Relaxed surfaces of KCa6O8 (P21/c)

Miller indices refer to the conventional cell with roughly a = 35.8 Å, b = 4.9 Å, c = 4.8 Å, beta = 90.0°. A slab's termination, or an adsorbate's site, needn't be the most stable one. Unless it was free, the lattice is the bulk crystal's, which may come from another functional.

A (110) slab (72 Ca, 12 K and 96 O atoms, net moment 11.9 μB), relaxed in r2SCAN with the first 68 atoms held:
180
Lattice="4.8386 0 0 0.0122 36.1042 0 0 0 30.0999" pbc="T T F"
O 3.692 0.666 12.2
Ca 1.216 18.904 12.476
O 3.635 18.904 12.476
K 3.561 34.029 12.607
K 1.289 1.418 12.666
O 1.216 16.543 12.797
Ca 3.635 16.543 12.797
Ca 1.216 14.182 13.119
O 3.635 14.183 13.118
O 1.159 34.781 13.073
Ca 1.214 31.029 13.3
O 3.635 30.985 13.255
O 1.145 33.456 13.259
O 1.216 11.822 13.441
Ca 3.635 11.822 13.44
O 1.216 28.683 13.611
Ca 3.635 28.676 13.597
Ca 1.216 9.46 13.764
O 3.635 9.464 13.759
Ca 1.216 26.316 13.927
O 3.635 26.311 13.923
O 1.216 7.094 14.093
Ca 3.635 7.097 14.077
O 1.216 23.954 14.247
Ca 3.635 23.954 14.246
Ca 1.218 4.751 14.42
O 3.636 4.781 14.365
K 3.709 1.675 14.554
Ca 1.216 21.593 14.568
O 3.635 21.593 14.568
O 1.216 19.232 14.889
Ca 3.635 19.232 14.889
O 3.578 35.029 14.895
O 1.286 2.401 15.029
O 3.564 33.703 15.07
O 1.273 1.075 15.205
Ca 1.216 16.872 15.211
O 3.635 16.872 15.211
O 1.216 14.512 15.532
Ca 3.635 14.511 15.532
K 1.142 34.429 15.546
O 1.215 31.323 15.735
Ca 3.633 31.353 15.68
Ca 1.216 12.15 15.854
O 3.635 12.15 15.853
Ca 1.215 29.007 16.022
O 3.635 29.01 16.007
O 1.216 9.794 16.177
Ca 3.635 9.788 16.173
O 1.216 26.64 16.341
Ca 3.635 26.644 16.336
Ca 1.216 7.428 16.503
O 3.635 7.421 16.489
Ca 1.216 24.283 16.66
O 3.635 24.283 16.659
O 3.706 2.648 16.841
O 1.216 5.119 16.845
Ca 3.637 5.076 16.8
O 3.692 1.323 17.027
O 1.216 21.921 16.981
Ca 3.635 21.922 16.981
Ca 1.216 19.561 17.303
O 3.635 19.561 17.303
K 3.561 34.686 17.434
K 1.289 2.076 17.493
O 1.216 17.2 17.624
Ca 3.635 17.2 17.624
O 1.159 35.439 17.9
O 1.209 33.08 6.542
K 3.628 32.38 7.071
O 1.209 32.467 7.722
Ca 3.636 15.625 8.04
O 1.216 15.632 8.067
Ca 1.216 13.422 8.438
O 3.636 13.446 8.448
O 3.633 30.207 8.617
Ca 1.214 30.243 8.695
O 1.217 11.109 8.771
Ca 3.636 11.118 8.752
O 1.214 27.971 8.941
Ca 3.634 27.957 8.915
Ca 1.217 8.795 9.071
O 3.637 8.81 9.085
K 3.661 1.321 9.225
Ca 1.215 25.643 9.23
O 3.634 25.631 9.248
O 3.617 34.154 9.311
O 1.218 6.466 9.418
Ca 3.638 6.472 9.382
Ca 3.635 23.314 9.539
O 1.215 23.316 9.56
O 1.239 1.806 9.686
O 3.639 4.212 9.719
Ca 1.219 4.195 9.798
O 1.23 0.492 9.86
Ca 1.216 20.989 9.851
O 3.635 20.985 9.874
O 3.617 33.043 10.056
O 1.216 18.68 10.188
Ca 3.635 18.689 10.168
K 1.197 33.888 10.155
Ca 1.216 16.304 10.269
O 3.635 16.28 10.265
O 1.216 13.846 10.754
Ca 3.635 13.856 10.768
O 1.213 30.654 10.92
Ca 3.633 30.707 10.904
Ca 1.216 11.487 11.09
O 3.636 11.494 11.071
O 3.634 28.33 11.237
Ca 1.215 28.33 11.273
O 1.217 9.134 11.399
Ca 3.636 9.128 11.408
O 1.215 25.972 11.561
Ca 3.634 25.98 11.569
Ca 1.218 6.783 11.75
O 3.638 6.776 11.714
O 3.711 1.967 11.896
Ca 1.215 23.629 11.887
O 3.635 23.623 11.876
Ca 3.639 4.412 12.041
O 1.222 4.447 12.058
O 1.216 21.276 12.193
Ca 3.635 21.282 12.207
Ca 1.216 14.822 17.892
O 3.635 14.828 17.907
O 3.629 31.657 18.042
Ca 1.211 31.692 18.059
O 1.216 12.481 18.224
Ca 3.635 12.475 18.213
O 1.139 34.137 18.204
O 1.213 29.328 18.386
Ca 3.632 29.321 18.35
Ca 1.216 10.124 18.531
O 3.636 10.132 18.539
Ca 1.214 26.976 18.692
O 3.634 26.971 18.701
Ca 3.636 7.774 18.826
O 1.217 7.774 18.863
O 1.215 24.61 19.029
Ca 3.634 24.618 19.009
Ca 1.217 5.397 19.195
O 3.638 5.45 19.18
Ca 1.215 22.248 19.331
O 3.635 22.258 19.345
O 1.216 19.825 19.835
Ca 3.635 19.8 19.83
K 3.654 2.216 19.945
Ca 1.216 17.415 19.932
O 3.635 17.424 19.912
O 1.234 3.061 20.044
O 1.216 15.119 20.226
Ca 3.635 15.115 20.249
O 3.62 35.612 20.239
Ca 3.632 31.909 20.302
O 1.212 31.892 20.381
O 3.612 34.298 20.414
O 3.635 12.788 20.54
Ca 1.216 12.79 20.561
Ca 1.213 29.632 20.718
O 3.632 29.638 20.682
O 1.233 1.95 20.789
O 1.216 10.473 20.852
Ca 3.636 10.461 20.87
K 1.189 34.783 20.875
O 1.214 27.294 21.015
Ca 3.633 27.31 21.029
Ca 1.217 8.147 21.185
O 3.636 8.134 21.159
Ca 1.215 24.986 21.348
O 3.634 24.995 21.329
Ca 3.637 5.861 21.405
O 1.218 5.897 21.483
O 1.215 22.658 21.652
Ca 3.634 22.683 21.662
O 3.635 20.472 22.033
Ca 1.215 20.479 22.06
O 3.642 3.637 22.378
K 1.222 3.724 23.029
O 3.642 3.024 23.558
